Relaxed structures: ScGaS3

One point defect at a time was put into a sheet of ScGaS3: Sc-on-Ga antisite; Sc vacancy. The perfect cell has 35 atoms. Its lattice was held, and the atoms relaxed.

A sheet of ScGaS3, relaxed in PBE (GPAW):
35
Lattice="-9.3613 3.2429 0 1.8723 -9.7286 0 0 0 19.0216" pbc="T T F"
S -3.745 -6.486 6.457
S 0 -6.486 6.457
S -5.617 -3.243 6.457
S -1.872 -3.243 6.457
S -7.489 0 6.457
S -3.745 0 6.457
S 0 0 6.457
Ga -1.872 -7.567 7.477
Ga -7.489 -4.324 7.477
Ga -3.745 -4.324 7.477
Ga 0 -4.324 7.477
Ga -5.617 -1.081 7.477
Ga -1.872 -1.081 7.477
Ga -7.489 2.162 7.477
S -1.872 -7.567 9.706
S -7.489 -4.324 9.706
S -3.745 -4.324 9.706
S 0 -4.324 9.706
S -5.617 -1.081 9.706
S -1.872 -1.081 9.706
S -7.489 2.162 9.706
Sc -3.745 -6.486 11.289
Sc 0 -6.486 11.289
Sc -5.617 -3.243 11.289
Sc -1.872 -3.243 11.289
Sc -7.489 0 11.289
Sc -3.745 0 11.289
Sc 0 0 11.289
S 0 -8.648 12.507
S -5.617 -5.405 12.507
S -1.872 -5.405 12.507
S -7.489 -2.162 12.507
S -3.745 -2.162 12.507
S 0 -2.162 12.507
S -5.617 1.081 12.507

A neutral Sc-on-Ga antisite in a sheet of ScGaS3, 35-atom cell, relaxed in PBE (GPAW):
35
Lattice="-9.3613 3.2429 0 1.8723 -9.7286 0 0 0 19.0216" pbc="T T F"
S -0.135 -6.401 6.408
S -5.476 -3.168 6.408
S -0.005 -0.159 6.408
S -3.786 -6.49 6.467
S -1.872 -3.243 6.456
S -7.464 -0.034 6.467
S -3.727 0.038 6.467
Sc -7.489 -4.324 7.352
Ga -1.912 -7.536 7.485
Ga -3.714 -4.326 7.484
Ga -0.013 -4.296 7.484
Ga -5.57 -1.062 7.485
Ga -1.889 -1.106 7.484
Ga -7.496 2.112 7.485
S -1.869 -7.562 9.716
S -7.489 -4.324 9.68
S -3.744 -4.323 9.717
S -0.001 -4.324 9.717
S -5.615 -1.086 9.716
S -1.871 -1.082 9.717
S -7.494 2.162 9.716
Sc 1.871 -9.721 11.306
Sc -3.736 -6.488 11.296
Sc 0.008 -6.488 11.306
Sc -5.623 -3.248 11.306
Sc -1.872 -3.243 11.301
Sc -7.491 0.009 11.296
Sc -3.751 -0.006 11.296
S -0.009 -8.652 12.517
S -5.609 -5.411 12.517
S -1.864 -5.407 12.52
S -7.488 -2.152 12.517
S -3.75 -2.168 12.52
S -0.002 -2.154 12.52
S -5.617 1.081 12.518

A neutral Sc vacancy in a sheet of ScGaS3, 35-atom cell, spin-polarized, relaxed in PBE (GPAW):
34
Lattice="-9.3613 3.2429 0 1.8723 -9.7286 0 0 0 19.0216" pbc="T T F"
S -3.761 -6.497 6.459
S 0.018 -6.495 6.459
S -5.638 -3.258 6.464
S -1.873 -3.223 6.459
S -7.492 0.026 6.464
S -3.721 -0.011 6.464
S 0 0 6.544
Ga -1.874 -7.563 7.438
Ga -3.74 -4.325 7.438
Ga -0.003 -4.327 7.438
Ga -5.617 -1.081 7.423
Ga -7.494 -4.317 7.573
Ga -1.875 -1.088 7.573
Ga -7.481 2.163 7.573
S -1.852 -7.583 9.676
S -3.768 -4.333 9.676
S 0.004 -4.299 9.676
S -5.617 -1.081 9.662
S -7.509 -4.403 9.793
S -1.793 -1.059 9.793
S -7.548 2.219 9.793
Sc -3.731 -6.515 11.218
Sc 0.018 -6.459 11.218
Sc -5.673 -3.229 11.22
Sc -1.904 -3.24 11.218
Sc -3.729 -0.055 11.22
Sc -7.449 0.041 11.22
S -0.103 -8.589 12.543
S -1.872 -5.405 12.508
S -5.514 -5.345 12.543
S 0 -2.28 12.543
S -3.785 -2.218 12.497
S -7.517 -2.099 12.497
S -5.548 1.074 12.497
